Tetragonal Fr4Na4Te3Se from first principles

This crystal was derived from FrNaTe (P4/nmm; itself a constructed crystal) by replacing 25% of the Te by Se in an ordered pattern.

Structure relaxed by r2SCAN in our DFT code. Also run on that structure: the hybrid HSE06 (VASP) and TASK (VASP). Relaxed separately: PBEsol (our DFT code).

Computing times, on virtual CPUs of a shared AMD EPYC server
Method | k-points | One run
r2SCAN (our DFT code) | 4×4×4 | 71 s on 2 CPUs
PBEsol (our DFT code) | 4×4×4 | 76 s on 1 CPU
r2SCAN+D4 (our DFT code) | 4×4×4 | 47 s on 2 CPUs
TASK (VASP) | 4×4×4 | not given
HSE06 (VASP) | 2×2×2 | not given
One run is the wall time to compute the 12-atom cell from scratch, at fixed geometry with those k-points, plus any analysis of its bands, orbitals and charges, which differs between methods.

Spin-orbit coupling is left out of the properties listed below, though the crystal holds Te. TASK is a meta-GGA for band gaps, whose exchange depends strongly on the kinetic energy density, with LDA correlation.

The crystal is tetragonal (I4mm). Its primitive cell in extended XYZ format, in Å:
12
Lattice="-5.2926 5.2926 0 -5.2926 -5.2926 0 5.2926 0 8.6112" pbc="T T T"
Na 5.206 0 8.561
Na 0.086 0 8.561
Na 2.646 -2.56 8.561
Na 2.646 2.56 8.561
Se 2.646 0 7.013
Te -2.646 0 6.937
Te -5.293 -2.646 1.663
Te -5.293 2.646 1.663
Fr -7.939 0 3.053
Fr -2.646 0 2.994
Fr 0 2.646 5.662
Fr 0 -2.646 5.662

Property | r2SCAN | HSE06 | PBEsol | TASK
Band gap (eV) | 2.17 | 2.39 | 1.61 | 4.04
Formation energy (eV/atom) | −1.211 | n/a | −0.987 | n/a
Volume per atom (Å³) | 40.20 | n/a | 38.54 | n/a
Mean static permittivity | 8.8 | n/a | 9.7 | n/a
Bulk modulus (GPa) | n/a | n/a | 17 | n/a
Harmonic-mean electron mass (m_e) | 0.217 | n/a | 0.183 | 0.273
Harmonic-mean hole mass (m_e) | 0.97 | n/a | 0.84 | 1.17

In r2SCAN the gap is indirect; the valence edge is mainly Te p.

At 0 K, r2SCAN finds no imaginary vibration at the zone centre. Its r2SCAN energy of mixing from FrNaTe and FrNaSe in the P4/nmm structure is +7 meV/atom.